Computed properties of LaAlPbGe (P3m1)

LaAlPbGe was derived from LaAlGe2 (P-3m1; itself a constructed crystal) by replacing 50% of the Ge by Pb in an ordered pattern.

How was it computed?
We optimised the atoms and lattice with plane-wave PBEsol in our DFT code, keeping the symmetry. For comparison we relaxed it with the hybrid HSE06 (our DFT code), the machine-learned potential SevenNet-0 and r2SCAN (our DFT code).

Computing times, on virtual CPUs of a shared AMD EPYC server
Method | k-points | One run
PBEsol (our DFT code) | 11×11×4 | 66 s on 1 CPU
r2SCAN (our DFT code) | 11×11×4 | 59 s on 1 CPU
OFR2 (VASP) | 11×11×4 | not given
HSE06 (our DFT code) | 9×9×3 | 67 s on 6 CPUs
HSEsol (our DFT code) | 9×9×3 | 66 s on 6 CPUs
SevenNet-0 | n/a | under 1 s on 1 CPU
One run is the wall time to compute the 8-atom cell from scratch, at fixed geometry with those k-points, plus any analysis of its bands, orbitals and charges, which differs between methods.

PBEsol: This metal's shear constants change too much with the k-mesh or smearing to give. HSE06 tends to make a metal's bands too wide and its moments too large, so a GGA is often nearer to measurement. The density of states is a broadened average over interpolated bands, and can be 20% or more from the value at the Fermi level itself.

What does the calculation predict?
Method | Formation energy (eV/atom) | Volume per atom (Å³) | Bulk modulus (GPa) | Density of states within 0.4 eV of E_F (states/eV per atom)
PBEsol | −0.339 | 25.99 | n/a | 0.48
HSE06 | −0.392 | 26.64 | n/a | 0.38
SevenNet-0 | −0.349 | 27.24 | 48 | n/a
r2SCAN | −0.407 | 26.86 | n/a | 0.46

It has no band gap in PBEsol. It has none in HSE06 or HSEsol either.

What is known of its stability?
At 0 K, SevenNet-0 finds it unstable, with imaginary vibration in a supercell of 32 atoms (down to 29i cm⁻¹). Its PBEsol energy of mixing from LaAlGe2 and LaAlPb2 in the P-3m1 structure is +56 meV/atom.

Where are the atoms?
Trigonal, P3m1 (No. 156), with a = 4.586 Å, c = 11.414 Å
Al 1b (1/3, 2/3, 0.3987), 1c (2/3, 1/3, 0.5747)
Pb 1b (1/3, 2/3, 0.0361), 1b (1/3, 2/3, 0.6473)
Ge 1c (2/3, 1/3, 0.9630), 1c (2/3, 1/3, 0.3539)
La 1a (0, 0, 0.2079), 1a (0, 0, 0.8184)